Relaxed surfaces of SiCuGaSe4 (I-4)

Miller indices refer to the conventional cell with roughly a = 5.7 Å, c = 10.2 Å. A slab's termination, or an adsorbate's site, needn't be the most stable one. Unless it was free, the lattice is the bulk crystal's, which may come from another functional.

A (100) slab (4 Cu, 4 Ga, 16 Se and 4 Si atoms), relaxed in r2SCAN:
28
Lattice="5.6278 0 0 0 10.2794 0 0 0 25.3678" pbc="T T F"
Se 4.276 1.315 6.937
Se 1.195 8.969 7.1
Si 5.475 0.111 8.289
Cu 3.111 2.143 8.78
Ga 2.434 8.193 8.911
Se 1.296 1.127 9.823
Se 1.416 6.24 9.832
Se 4.191 3.957 9.852
Se 4.307 9.138 9.926
Ga 0.005 2.566 11.242
Cu 0.046 7.658 11.234
Si 2.832 5.123 11.289
Se 4.202 6.351 12.638
Se 4.24 1.212 12.729
Se 1.435 3.925 12.66
Se 1.379 9.065 12.708
Cu 2.768 2.518 14.134
Ga 2.809 7.706 14.126
Si 5.61 10.262 14.079
Se 4.135 3.998 15.441
Se 1.398 1.101 15.536
Se 1.518 6.267 15.545
Se 4.251 9.096 15.515
Ga 0.38 3.053 16.457
Cu 5.331 7.283 16.588
Si 2.966 5.251 17.079
Se 1.619 3.829 18.268
Se 4.166 6.455 18.431

A (100) slab with CO added as an adsorbate (1 C, 8 Cu, 8 Ga, 1 O, 32 Se and 8 Si atoms), relaxed in r2SCAN with the first 32 atoms held:
58
Lattice="-11.2556 0 0 -5.6278 -10.2794 0 0 0 25.3678" pbc="T T F"
Se -12.608 -8.965 5.687
Se -6.98 -8.965 5.687
Se -10.061 -1.311 5.85
Se -4.433 -1.311 5.85
Si -11.408 -10.168 7.039
Si -5.78 -10.168 7.039
Cu -13.773 -8.136 7.53
Cu -8.145 -8.136 7.53
Ga -8.822 -2.086 7.661
Ga -3.194 -2.086 7.661
Se -15.587 -9.152 8.573
Se -9.96 -9.152 8.573
Se -12.692 -6.323 8.602
Se -7.065 -6.323 8.602
Se -9.84 -4.039 8.582
Se -4.212 -4.039 8.582
Se -6.949 -1.142 8.676
Se -1.321 -1.142 8.676
Ga -11.251 -7.714 9.992
Ga -5.623 -7.714 9.992
Si -14.052 -5.157 10.039
Si -8.424 -5.157 10.039
Cu -11.21 -2.622 9.984
Cu -5.582 -2.622 9.984
Se -9.82 -6.354 11.41
Se -4.193 -6.354 11.41
Se -12.681 -3.928 11.388
Se -7.054 -3.928 11.388
Se -12.644 -9.068 11.479
Se -7.016 -9.068 11.479
Se -9.877 -1.214 11.458
Se -4.249 -1.214 11.458
Si -5.644 -0.014 12.833
Si -0.024 -0.026 12.828
Cu -14.122 -7.769 12.887
Cu -8.476 -7.748 12.88
Ga -8.426 -2.561 12.873
Ga -2.845 -2.597 12.884
Se -12.756 -6.266 14.171
Se -7.093 -6.269 14.167
Se -15.485 -9.198 14.287
Se -9.861 -9.148 14.278
Se -9.72 -3.996 14.289
Se -4.178 -4.001 14.313
Se -6.962 -1.212 14.264
Se -1.39 -1.194 14.259
Ga -10.87 -7.186 15.194
Ga -5.245 -7.242 15.199
Cu -11.553 -3.002 15.325
Si -13.944 -5.026 15.798
Si -8.253 -5.011 15.8
Cu -5.52 -2.575 15.807
C -4.558 -1.449 16.885
Se -3.995 -6.473 17.003
Se -9.61 -6.421 16.998
Se -12.743 -3.823 17.156
Se -7.062 -3.813 17.162
O -4.036 -0.775 17.633

A (100) slab with CO added as an adsorbate (1 C, 8 Cu, 8 Ga, 1 O, 32 Se and 8 Si atoms), relaxed in r2SCAN with the first 32 atoms held:
58
Lattice="-11.2556 0 0 -5.6278 -10.2794 0 0 0 25.3678" pbc="T T F"
Se -12.608 -8.965 5.687
Se -6.98 -8.965 5.687
Se -10.061 -1.311 5.85
Se -4.433 -1.311 5.85
Si -11.408 -10.168 7.039
Si -5.78 -10.168 7.039
Cu -13.773 -8.136 7.53
Cu -8.145 -8.136 7.53
Ga -8.822 -2.086 7.661
Ga -3.194 -2.086 7.661
Se -15.587 -9.152 8.573
Se -9.96 -9.152 8.573
Se -12.692 -6.323 8.602
Se -7.065 -6.323 8.602
Se -9.84 -4.039 8.582
Se -4.212 -4.039 8.582
Se -6.949 -1.142 8.676
Se -1.321 -1.142 8.676
Ga -11.251 -7.714 9.992
Ga -5.623 -7.714 9.992
Si -14.052 -5.157 10.039
Si -8.424 -5.157 10.039
Cu -11.21 -2.622 9.984
Cu -5.582 -2.622 9.984
Se -9.82 -6.354 11.41
Se -4.193 -6.354 11.41
Se -12.681 -3.928 11.388
Se -7.054 -3.928 11.388
Se -12.644 -9.068 11.479
Se -7.016 -9.068 11.479
Se -9.877 -1.214 11.458
Se -4.249 -1.214 11.458
Si -5.646 -0.019 12.825
Si -0.012 -0.01 12.832
Cu -14.121 -7.771 12.857
Cu -8.464 -7.735 12.903
Ga -8.448 -2.571 12.873
Ga -2.827 -2.581 12.879
Se -12.767 -6.298 14.194
Se -7.078 -6.238 14.167
Se -15.495 -9.155 14.28
Se -9.853 -9.174 14.276
Se -9.753 -4.01 14.283
Se -4.124 -4.022 14.285
Se -7.006 -1.18 14.265
Se -1.376 -1.186 14.261
Ga -10.884 -7.232 15.192
Cu -11.568 -3.008 15.339
Cu -5.933 -3.001 15.332
Ga -5.425 -7.372 15.406
Si -13.947 -5.052 15.82
Si -8.289 -5.034 15.788
C -6.576 -8.644 16.838
Se -9.612 -6.477 16.994
Se -4.023 -6.448 17.051
Se -12.734 -3.854 17.173
Se -7.114 -3.83 17.166
O -6.986 -9.364 17.594

A (100) slab (8 Cu, 8 Ga, 32 Se and 8 Si atoms), relaxed in r2SCAN with the first 32 atoms held:
56
Lattice="-11.2556 0 0 -5.6278 -10.2794 0 0 0 25.3678" pbc="T T F"
Se -12.608 -8.965 5.687
Se -6.98 -8.965 5.687
Se -10.061 -1.311 5.85
Se -4.433 -1.311 5.85
Si -11.408 -10.168 7.039
Si -5.78 -10.168 7.039
Cu -13.773 -8.136 7.53
Cu -8.145 -8.136 7.53
Ga -8.822 -2.086 7.661
Ga -3.194 -2.086 7.661
Se -15.587 -9.152 8.573
Se -9.96 -9.152 8.573
Se -12.692 -6.323 8.602
Se -7.065 -6.323 8.602
Se -9.84 -4.039 8.582
Se -4.212 -4.039 8.582
Se -6.949 -1.142 8.676
Se -1.321 -1.142 8.676
Ga -11.251 -7.714 9.992
Ga -5.623 -7.714 9.992
Si -14.052 -5.157 10.039
Si -8.424 -5.157 10.039
Cu -11.21 -2.622 9.984
Cu -5.582 -2.622 9.984
Se -9.82 -6.354 11.41
Se -4.193 -6.354 11.41
Se -12.681 -3.928 11.388
Se -7.054 -3.928 11.388
Se -12.644 -9.068 11.479
Se -7.016 -9.068 11.479
Se -9.877 -1.214 11.458
Se -4.249 -1.214 11.458
Si -5.646 -0.018 12.83
Si -0.017 -0.017 12.829
Cu -14.117 -7.761 12.887
Cu -8.492 -7.763 12.886
Ga -8.448 -2.577 12.875
Ga -2.82 -2.575 12.875
Se -12.749 -6.278 14.188
Se -7.12 -6.281 14.188
Se -15.485 -9.182 14.287
Se -9.857 -9.182 14.289
Se -9.739 -4.014 14.295
Se -4.111 -4.01 14.297
Se -7.007 -1.183 14.264
Se -1.378 -1.184 14.264
Ga -10.875 -7.224 15.201
Ga -5.246 -7.226 15.201
Cu -11.556 -2.997 15.336
Cu -5.93 -2.997 15.336
Si -13.916 -5.03 15.828
Si -8.289 -5.03 15.828
Se -9.639 -6.452 17.015
Se -4.01 -6.452 17.015
Se -12.715 -3.829 17.181
Se -7.091 -3.825 17.181

A (100) slab (8 Cu, 8 Ga, 32 Se and 8 Si atoms), relaxed in HSE06+D4 with the first 32 atoms held:
56
Lattice="-11.2556 0 0 -5.6278 -10.2794 0 0 0 25.3678" pbc="T T F"
Se -12.608 -8.965 5.687
Se -6.98 -8.965 5.687
Se -10.061 -1.311 5.85
Se -4.433 -1.311 5.85
Si -11.408 -10.168 7.039
Si -5.78 -10.168 7.039
Cu -13.773 -8.136 7.53
Cu -8.145 -8.136 7.53
Ga -8.822 -2.086 7.661
Ga -3.194 -2.086 7.661
Se -15.587 -9.152 8.573
Se -9.96 -9.152 8.573
Se -12.692 -6.323 8.602
Se -7.065 -6.323 8.602
Se -9.84 -4.039 8.582
Se -4.212 -4.039 8.582
Se -6.949 -1.142 8.676
Se -1.321 -1.142 8.676
Ga -11.251 -7.714 9.992
Ga -5.623 -7.714 9.992
Si -14.052 -5.157 10.039
Si -8.424 -5.157 10.039
Cu -11.21 -2.622 9.984
Cu -5.582 -2.622 9.984
Se -9.82 -6.354 11.41
Se -4.193 -6.354 11.41
Se -12.681 -3.928 11.388
Se -7.054 -3.928 11.388
Se -12.644 -9.068 11.479
Se -7.016 -9.068 11.479
Se -9.877 -1.214 11.458
Se -4.249 -1.214 11.458
Ga -8.44 -2.568 12.843
Ga -2.812 -2.568 12.843
Si -5.651 -0.023 12.807
Si -0.024 -0.023 12.807
Cu -14.136 -7.787 12.879
Cu -8.508 -7.787 12.879
Se -12.733 -6.254 14.091
Se -7.105 -6.254 14.091
Se -9.727 -4.045 14.199
Se -4.1 -4.045 14.199
Se -7.021 -1.17 14.226
Se -1.393 -1.17 14.226
Se -15.508 -9.211 14.278
Se -9.881 -9.211 14.278
Ga -10.888 -7.226 15.116
Ga -5.26 -7.226 15.116
Cu -11.522 -2.997 15.272
Cu -5.894 -2.997 15.272
Si -13.911 -5.044 15.725
Si -8.283 -5.044 15.725
Se -9.627 -6.458 16.909
Se -3.999 -6.458 16.909
Se -12.722 -3.863 17.094
Se -7.094 -3.863 17.094

A (100) slab with CO added as an adsorbate (1 C, 8 Cu, 8 Ga, 1 O, 32 Se and 8 Si atoms), relaxed in HSE06+D4 with the first 32 atoms held:
58
Lattice="-11.2556 0 0 -5.6278 -10.2794 0 0 0 25.3678" pbc="T T F"
Se -12.608 -8.965 5.687
Se -6.98 -8.965 5.687
Se -10.061 -1.311 5.85
Se -4.433 -1.311 5.85
Si -11.408 -10.168 7.039
Si -5.78 -10.168 7.039
Cu -13.773 -8.136 7.53
Cu -8.145 -8.136 7.53
Ga -8.822 -2.086 7.661
Ga -3.194 -2.086 7.661
Se -15.587 -9.152 8.573
Se -9.96 -9.152 8.573
Se -12.692 -6.323 8.602
Se -7.065 -6.323 8.602
Se -9.84 -4.039 8.582
Se -4.212 -4.039 8.582
Se -6.949 -1.142 8.676
Se -1.321 -1.142 8.676
Ga -11.251 -7.714 9.992
Ga -5.623 -7.714 9.992
Si -14.052 -5.157 10.039
Si -8.424 -5.157 10.039
Cu -11.21 -2.622 9.984
Cu -5.582 -2.622 9.984
Se -9.82 -6.354 11.41
Se -4.193 -6.354 11.41
Se -12.681 -3.928 11.388
Se -7.054 -3.928 11.388
Se -12.644 -9.068 11.479
Se -7.016 -9.068 11.479
Se -9.877 -1.214 11.458
Se -4.249 -1.214 11.458
Ga -8.422 -2.557 12.839
Ga -2.841 -2.595 12.85
Si -5.651 -0.021 12.809
Si -0.031 -0.032 12.804
Cu -14.139 -7.793 12.878
Cu -8.492 -7.772 12.871
Se -12.743 -6.242 14.081
Se -7.078 -6.245 14.075
Se -9.713 -4.031 14.192
Se -4.173 -4.037 14.212
Se -6.98 -1.203 14.225
Se -1.408 -1.182 14.216
Se -15.513 -9.225 14.278
Se -9.888 -9.177 14.266
Ga -10.878 -7.179 15.107
Ga -5.255 -7.235 15.116
Cu -11.522 -3.003 15.258
Si -13.943 -5.034 15.699
Si -8.245 -5.017 15.698
Cu -5.518 -2.619 15.701
C -4.49 -1.49 16.783
Se -3.988 -6.47 16.906
Se -9.597 -6.42 16.895
Se -12.761 -3.84 17.068
Se -7.068 -3.835 17.075
O -3.939 -0.827 17.506
